Relaxed surfaces of ThBa2O4 (Pbca)

Miller indices refer to the conventional cell with roughly a = 6.4 Å, b = 6.5 Å, c = 13.3 Å. A slab's termination, or an adsorbate's site, needn't be the most stable one. Unless it was free, the lattice is the bulk crystal's, which may come from another functional.

A (001) slab (8 Ba, 16 O and 4 Th atoms), relaxed in r2SCAN:
28
Lattice="6.4079 0 0 0 6.4207 0 0 0 27.0761" pbc="T T F"
Ba 3.502 3.386 8.01
O 6.093 3.811 7.966
O 2.89 5.82 7.966
Ba 0.298 6.245 8.01
O 5.187 1.236 9.711
O 1.983 1.974 9.711
Th 3.217 0.014 10.102
Th 0.013 3.196 10.102
O 4.403 4.422 10.427
O 1.199 5.209 10.427
Ba 6.18 0.089 12.244
Ba 2.976 3.121 12.244
O 3.457 0.532 12.357
O 0.253 2.679 12.357
O 3.457 3.742 14.719
O 0.253 5.889 14.719
Ba 6.18 3.299 14.832
Ba 2.976 6.332 14.832
O 4.403 1.211 16.649
O 1.199 1.999 16.649
Th 3.217 3.224 16.974
Th 0.013 6.407 16.974
O 5.187 4.446 17.365
O 1.983 5.185 17.365
Ba 3.502 0.175 19.066
O 6.093 0.6 19.111
O 2.89 2.61 19.111
Ba 0.298 3.035 19.066

A (110) slab (24 Ba, 48 O and 12 Th atoms), relaxed in r2SCAN with the first 28 atoms held:
84
Lattice="9.0712 0 0 0 13.6176 0 0 0 28.2766" pbc="T T F"
O 4.737 2.234 12.436
O 6.775 13.204 12.623
Ba 4.391 8.926 12.795
O 0.542 11.384 12.777
Ba 8.835 8.926 12.887
Th 4.508 0 13.004
Th 9.044 0 13.004
O 7.158 6.396 13.007
O 1.859 7.222 13.002
Ba 0.182 4.692 13.122
O 8.475 2.234 13.232
Ba 4.626 4.692 13.213
O 2.242 0.413 13.386
O 4.279 11.384 13.573
O 2.465 4.575 14.703
O 4.502 7.222 14.891
O 7.341 9.042 15.044
Ba 2.119 11.501 15.063
Ba 6.563 11.501 15.154
O 4.885 0.413 15.275
Th 2.236 6.809 15.272
Th 6.772 6.809 15.272
O 8.658 13.204 15.27
Ba 6.98 2.117 15.39
Ba 2.353 2.117 15.481
O 6.202 4.575 15.5
O 9.041 6.396 15.654
O 2.007 9.042 15.841
Ba 8.855 8.875 8.394
Th 0.006 0.012 8.526
O 2.55 6.489 8.5
O 6.64 7.671 8.545
Ba 4.41 8.902 8.461
O 2.254 13.394 8.495
Th 4.515 13.573 8.523
O 4.805 11.367 8.606
O 0.22 2.192 8.736
Ba 0.192 4.62 8.727
Ba 4.593 4.694 8.755
O 6.802 0.131 8.9
O 4.392 2.194 8.999
O 8.94 11.32 8.966
O 6.973 4.666 9.928
O 9.049 7.326 10.366
O 2.856 9.027 10.48
Ba 6.737 11.528 10.549
Ba 2.117 11.515 10.599
O 0.277 0.125 10.719
Ba 2.362 2.004 10.714
Th 2.244 6.821 10.708
Th 6.794 6.849 10.708
O 4.214 13.292 10.715
Ba 6.792 2.102 10.761
O 1.653 4.558 10.87
O 4.532 6.308 10.957
O 6.529 9.039 11.355
O 0.216 2.231 16.921
O 2.213 13.117 17.32
O 5.091 11.367 17.406
Ba 9.024 8.911 17.516
Th 4.5 0.012 17.569
Th 9.021 0.041 17.568
O 2.53 6.483 17.562
O 6.467 6.933 17.557
Ba 4.382 8.813 17.563
Ba 0.008 4.719 17.727
Ba 4.628 4.707 17.677
O 3.888 2.218 17.797
O 6.766 0.518 17.911
O 8.843 11.475 18.349
O 6.876 4.511 19.31
O 2.352 9.003 19.278
O 9.013 6.939 19.376
O 6.524 9.001 19.541
Ba 2.151 11.503 19.522
Ba 6.552 11.429 19.55
O 0.105 0.862 19.732
O 1.94 4.558 19.671
Ba 2.334 2.093 19.816
O 4.49 6.585 19.782
Th 2.23 6.764 19.754
Th 6.739 6.821 19.75
O 4.195 13.298 19.776
Ba 6.961 2.067 19.882

A (111) slab (24 Ba, 48 O and 12 Th atoms), relaxed in r2SCAN with the first 32 atoms held:
84
Lattice="9.0712 0 0 -4.5265 14.3531 0 0 0 28.4529" pbc="T T F"
O 2.631 3.201 11.947
O -0.395 10.379 11.942
O 6.404 3.986 12.203
O 4.903 11.161 12.208
Ba -0.135 5.668 12.546
Ba 4.309 5.639 12.632
Ba -2.073 12.741 12.855
Ba 2.372 12.712 12.942
O 7.01 0.937 12.981
O 5.087 8.006 13.304
O 1.676 0.686 13.737
O 2.248 9.782 13.734
O -0.024 3.389 13.995
O -0.247 7.754 14.06
Th 2.245 2.877 14.226
Th 6.781 2.877 14.226
Th -0.018 10.053 14.226
Th 4.517 10.053 14.226
O 0.211 12.352 14.393
O 4.515 2.364 14.458
O 2.814 5.068 14.716
O -2.284 10.325 14.719
O 3.948 12.101 15.148
O 6.552 4.816 15.472
Ba 6.663 7.394 15.511
Ba 2.036 7.366 15.597
Ba 0.182 0.115 15.821
Ba 4.626 0.086 15.907
O 7.158 1.767 16.25
O 4.132 8.945 16.245
O 1.859 2.553 16.506
O 0.359 9.728 16.511
O 0.222 12.735 8.108
O 2.201 5.742 8.175
Ba 0.054 6.97 8.375
Ba 4.381 6.896 8.572
Ba -2.017 14.038 8.669
Ba 2.234 14.054 8.727
O 2.357 1.98 9.423
O 0.332 9.078 9.42
O -2.365 11.158 9.607
O 6.527 1.941 9.742
O 6.918 6.428 9.66
O 4.644 13.567 9.71
Th -0.03 11.344 9.828
Th 2.222 4.172 9.868
O 4.514 4.692 9.897
O 4.329 9.045 9.89
Th 6.703 4.134 9.985
Th 4.524 11.321 10.002
O -0.118 4.058 10.285
O 2.282 11.719 10.342
O -0.563 13.429 10.887
O 2.005 6.168 11.239
Ba -2.356 8.737 11.19
Ba 2.101 8.729 11.306
Ba 0.12 1.511 11.409
Ba 4.562 1.499 11.516
Ba -0.071 4.254 16.936
Ba 4.37 4.243 17.044
Ba -2.137 11.378 17.147
O -2.041 13.938 17.214
Ba 2.32 11.37 17.263
O 0.527 6.678 17.566
O -2.318 8.388 18.111
O 4.609 1.695 18.167
Th 6.858 1.62 18.468
Th 4.511 8.786 18.451
O -0.023 1.062 18.556
Th 2.269 1.581 18.585
Th -0.007 8.763 18.625
O 4.705 11.061 18.563
O 7.034 3.813 18.711
O 4.391 6.54 18.743
O 2.329 8.949 18.846
O 2.117 13.678 18.793
O 2.133 3.774 19.03
O -0.368 11.028 19.033
Ba 6.801 6.052 19.726
Ba 1.981 6.069 19.784
Ba 4.654 13.211 19.881
Ba -0.09 13.136 20.078
O 2.29 0.012 20.278
O -0.259 7.371 20.345

A (010) slab (16 Ba, 32 O and 8 Th atoms), relaxed in r2SCAN with the first 24 atoms held:
56
Lattice="6.4207 0 0 0 13.6176 0 0 0 28.0735" pbc="T T F"
Ba 3.146 2.117 12.204
Ba 6.356 4.692 12.204
O 2.646 9.042 12.194
O 5.857 11.384 12.194
Th 0 0 12.435
Th 3.21 6.809 12.435
O 0.564 2.234 12.676
O 3.774 4.575 12.676
Ba 0.065 8.926 12.666
Ba 3.275 11.501 12.666
O 4.547 0.413 13.766
O 1.337 6.396 13.766
O 4.547 7.222 14.308
O 1.337 13.204 14.308
Ba 0.065 2.117 15.408
Ba 3.275 4.692 15.408
O 0.564 9.042 15.398
O 3.774 11.384 15.398
Th 3.21 0 15.639
Th 0 6.809 15.639
O 2.646 2.234 15.88
O 5.857 4.575 15.88
Ba 3.146 8.926 15.869
Ba 6.356 11.501 15.869
O 4.335 6.968 8.304
O 1.124 13.459 8.304
Ba 0.126 2.059 9.161
Ba 3.337 4.75 9.161
Th 6.278 6.868 9.258
Th 3.067 13.558 9.258
O 0.478 8.994 9.366
O 3.688 11.432 9.366
O 2.67 2.218 9.514
O 5.88 4.591 9.514
Ba 3.067 8.944 9.48
Ba 6.277 11.482 9.48
O 5.067 0.428 10.534
O 1.857 6.381 10.534
O 5.156 7.109 11.182
O 1.945 13.318 11.182
O 5.156 0.3 16.891
O 1.945 6.509 16.891
O 5.067 7.237 17.539
O 1.857 13.19 17.539
Ba 3.067 2.136 18.593
Ba 6.277 4.673 18.593
O 2.67 9.027 18.56
O 5.88 11.4 18.56
O 0.478 2.185 18.708
O 3.688 4.623 18.708
Th 6.278 0.06 18.816
Th 3.067 6.749 18.816
Ba 0.126 8.867 18.912
Ba 3.337 11.559 18.912
O 4.335 0.159 19.77
O 1.124 6.65 19.77

A (100) slab (16 Ba, 32 O and 8 Th atoms), relaxed in r2SCAN:
56
Lattice="6.4079 0 0 0 13.6176 0 0 0 28.1048" pbc="T T F"
O 5.277 6.644 8.328
O 4.334 13.453 8.328
Ba 3.408 2.084 9.221
O 6.009 2.25 9.234
Ba 6.204 8.893 9.221
O 3.603 9.058 9.234
Th 6.285 0.028 9.274
Th 3.327 6.837 9.274
Ba 0.177 4.708 9.396
Ba 3.027 11.517 9.396
O 2.955 4.626 9.708
O 0.249 11.435 9.708
O 1.871 0.369 10.543
O 1.333 7.178 10.543
O 5.168 0.2 11.217
O 4.444 7.009 11.217
O 6.221 4.558 11.977
O 3.39 11.367 11.977
Ba 3.417 4.691 12.382
Ba 6.194 11.499 12.382
Ba 0.215 2.086 12.469
Th 0.022 6.788 12.466
Ba 2.989 8.895 12.469
Th 3.182 13.597 12.466
O 3.01 2.212 12.948
O 0.193 9.021 12.948
O 1.912 6.414 13.756
O 1.292 13.223 13.756
O 5.116 6.414 14.349
O 4.496 13.223 14.349
O 6.214 2.212 15.157
O 3.397 9.021 15.157
Ba 3.419 2.086 15.635
Th 3.226 6.788 15.639
Ba 6.192 8.895 15.635
Th 6.386 13.597 15.639
Ba 0.213 4.691 15.723
Ba 2.99 11.499 15.723
O 3.017 4.558 16.128
O 0.187 11.367 16.128
O 1.964 0.2 16.887
O 1.24 7.009 16.887
O 5.075 0.369 17.562
O 4.537 7.178 17.562
O 6.159 4.626 18.396
O 3.453 11.435 18.396
Ba 3.381 4.708 18.709
Ba 6.231 11.517 18.709
Th 3.081 0.028 18.83
Th 0.123 6.837 18.83
Ba 0.204 2.084 18.884
O 2.805 2.25 18.871
Ba 3 8.893 18.884
O 0.399 9.058 18.871
O 2.073 6.644 19.776
O 1.13 13.453 19.776

A (113) slab (32 Ba, 64 O and 16 Th atoms), relaxed in r2SCAN:
112
Lattice="9.0712 0 0 -4.5084 19.2505 0 0 0 28.3622" pbc="T T F"
O 2.379 1.033 8.512
O 4.52 17.044 8.545
O 2.165 7.433 8.565
O 4.591 10.658 8.588
O 0.088 15.073 8.831
O 6.729 5.448 8.912
O -2.252 13.03 9.097
Ba -2.46 15.886 9.19
Th 2.29 3.001 9.346
Ba 0.208 6.176 9.323
Ba 4.26 6.328 9.258
Ba 2.281 9.732 9.289
Ba 2.562 15.845 9.377
O 0.034 3.417 9.47
Th 4.621 12.665 9.484
Th -0.024 13.053 9.544
Ba -4.278 19.211 9.491
O 4.576 2.879 9.566
Th 6.812 3.38 9.616
Ba 6.6 9.611 9.573
O 2.293 12.751 9.628
Ba 4.492 0.038 9.678
O 7.018 1.194 10.418
O -0.282 10.813 10.428
O 2.576 4.862 10.701
O 4.643 14.597 10.663
O -1.792 17.744 10.944
O 5.049 8.078 10.963
O 1.746 17.487 11.134
O 2.073 1.879 11.259
O 5.026 11.493 11.346
O -0.283 7.587 11.382
O -0.084 13.776 11.63
O 6.691 4.079 11.718
O 2.296 9.586 11.964
Ba 4.278 3.192 12.392
O 4.574 18.744 12.44
Th 6.801 -0.002 12.469
O 4.537 0.568 12.496
Ba 6.709 6.562 12.529
Th 0.024 9.572 12.477
Ba 2.259 12.603 12.517
Ba 0.011 16.224 12.543
Ba 0.004 2.999 12.573
Th 4.519 9.607 12.643
Ba 2.139 6.572 12.66
Th -2.23 19.228 12.652
Ba -2.043 12.562 12.788
Ba 4.629 15.998 12.81
O -2.247 9.627 13.088
O 0.305 11.387 13.845
O 0.562 5.005 14.031
O 4.061 7.842 14.043
O 2.721 14.613 14.011
O 7.35 1.586 14.084
O -1.839 17.539 14.152
O 1.857 17.771 14.211
O 0.466 8.218 14.319
O 3.965 11.055 14.331
O -2.823 14.474 14.278
O 1.806 1.447 14.351
O 4.222 4.673 14.517
O 6.774 6.433 15.274
Ba 8.969 0.062 15.552
Ba 6.569 3.498 15.574
Th 0.007 6.453 15.719
Ba 2.388 9.488 15.703
Th 2.248 16.083 15.711
Ba 2.268 3.457 15.845
Ba -2.182 9.498 15.834
Ba 4.522 13.061 15.789
Ba 0.007 19.086 15.819
Th 4.502 6.488 15.885
O -0.01 15.492 15.866
Th -2.274 16.062 15.893
O 4.516 16.567 15.922
Ba 0.248 12.868 15.97
O 2.231 6.474 16.398
O -2.164 11.981 16.644
O 4.611 2.284 16.732
O -0.499 4.567 17.016
O 4.81 8.473 16.98
O 2.453 14.181 17.103
O -1.728 17.823 17.228
O -0.523 7.982 17.399
O 1.81 17.567 17.418
O -0.116 1.463 17.699
O 1.951 11.198 17.662
O 4.808 5.247 17.934
O -2.492 14.866 17.944
O 2.234 3.309 18.734
Th -2.285 12.68 18.746
Ba 0.034 16.023 18.684
Th 4.551 3.007 18.818
Ba 6.998 6.449 18.789
O -0.05 13.181 18.796
Th -0.095 3.395 18.878
O 4.492 12.643 18.892
Ba 4.296 16.1 18.871
Ba 1.964 0.215 18.986
Ba 4.318 9.884 19.039
Th 2.237 13.059 19.016
Ba 2.245 6.328 19.073
Ba 0.267 9.732 19.104
Ba 6.987 0.174 19.172
O 6.779 3.03 19.266
O 4.439 0.987 19.531
O -2.203 10.612 19.451
O -0.065 5.402 19.774
O 2.362 8.627 19.797
O 4.569 18.266 19.817
O 2.148 15.027 19.85

A (211) slab (32 Ba, 64 O and 16 Th atoms), relaxed in r2SCAN with the first 41 atoms held:
112
Lattice="14.3342 0 0 -5.7291 13.9168 0 0 0 26.8277" pbc="T T F"
O 5.161 8.995 11.281
O -2.491 9.854 11.348
Ba 12.742 0.33 11.441
O 9.587 4.768 11.403
O 1.099 2.945 11.58
Ba 3.123 4.726 11.77
O 7.781 2.186 11.988
Ba -0.154 11.727 11.972
Th 10.055 2.664 12.251
Th 7.19 9.622 12.251
O 12.328 3.142 12.514
Ba 0.2 7.518 12.53
Ba 2.652 0.602 12.732
O 4.676 2.383 12.923
O 10.522 0.56 13.099
Ba 7.367 4.998 13.061
O 2.537 9.39 13.154
O 9.219 10.249 13.222
O 7.227 7.563 13.311
Ba 4.09 11.999 13.263
O -0.014 0.648 13.517
O -2.374 12.186 13.582
Th 0.023 2.96 13.655
O 11.025 7.651 13.728
Th -2.842 9.918 13.655
O 0.06 5.272 13.794
Ba 4.561 7.838 14.047
O 1.424 12.274 14
O -0.568 9.587 14.089
Ba 7.013 0.922 14.25
O 3.858 5.36 14.211
O 6.114 10.446 14.156
O 9.704 3.537 14.388
Ba 11.728 5.318 14.578
O 2.052 2.778 14.796
Ba 8.451 12.319 14.781
Th 4.325 3.256 15.06
Th 1.461 10.214 15.06
O 6.599 3.734 15.323
Ba 8.805 8.11 15.339
Ba 11.257 1.194 15.541
O 11.041 3.714 8.119
O 7.647 6.65 8.142
Th 8.64 8.56 8.135
Th 11.458 1.636 8.157
O 8.01 10.581 8.152
O 4.907 13.576 8.271
Ba 1.394 6.843 8.829
Ba -1.617 13.733 8.792
Ba 8.602 4.29 8.941
O 3.512 8.464 8.858
O 10.718 8.496 8.856
O 7.142 2.217 9.019
O 0.933 4.396 9.041
O -2.062 11.337 8.95
Ba 5.619 11.227 9.08
O 13.42 1.785 9.211
Th 1.384 2.279 9.501
Th -1.532 9.263 9.458
O 3.629 2.396 9.729
Ba 5.592 6.988 9.697
Ba 8.448 0.058 9.885
O 1.78 0.092 10.137
Ba -1.536 4.482 10.09
Ba -4.559 11.458 10.146
O 10.53 1.754 10.153
O -1.189 7.096 10.229
O 8.146 8.593 10.316
O 0.55 9.572 10.359
O 5.628 0.04 10.709
O 3.371 11.594 10.74
Th 5.775 2.407 10.758
Th 2.898 9.361 10.801
O 5.77 4.724 10.965
O 2.34 7.025 11.108
O 7.114 11.676 11.178
Ba 10.247 7.275 11.291
O -1.23 3.133 15.609
O -3.421 10.243 15.819
O 3.57 10.81 15.776
Ba 1.604 5.587 15.965
O 4.66 1.183 16.178
Ba -1.409 12.431 16.201
O 8.61 1.146 16.306
O 6.215 12.775 16.28
O 1.478 8.218 16.354
Th 8.638 3.461 16.505
O 8.658 5.83 16.509
Th 5.775 10.477 16.474
O 5.078 8.234 16.706
O 8.034 10.255 16.916
O 0.893 11.315 16.951
Ba 1.51 1.613 17.106
Ba -1.353 8.601 17.062
O 4.173 4.026 17.207
Ba 6.04 5.801 17.153
O -1.819 5.942 17.206
O -4.714 12.862 17.302
Ba 2.921 12.704 17.418
O 10.681 3.553 17.551
Th -1.356 3.722 17.769
O 0.785 3.967 17.758
Th -4.209 10.631 17.882
O 10.497 8.429 18.025
O 13.361 1.517 18.115
Ba 3.078 9.002 18.079
O -2.131 10.942 18.19
O 7.259 3.766 18.302
Ba 5.42 2.257 18.352
O 4.709 11.009 18.393
Ba 10.204 6.089 18.459
Ba 7.312 13.101 18.465
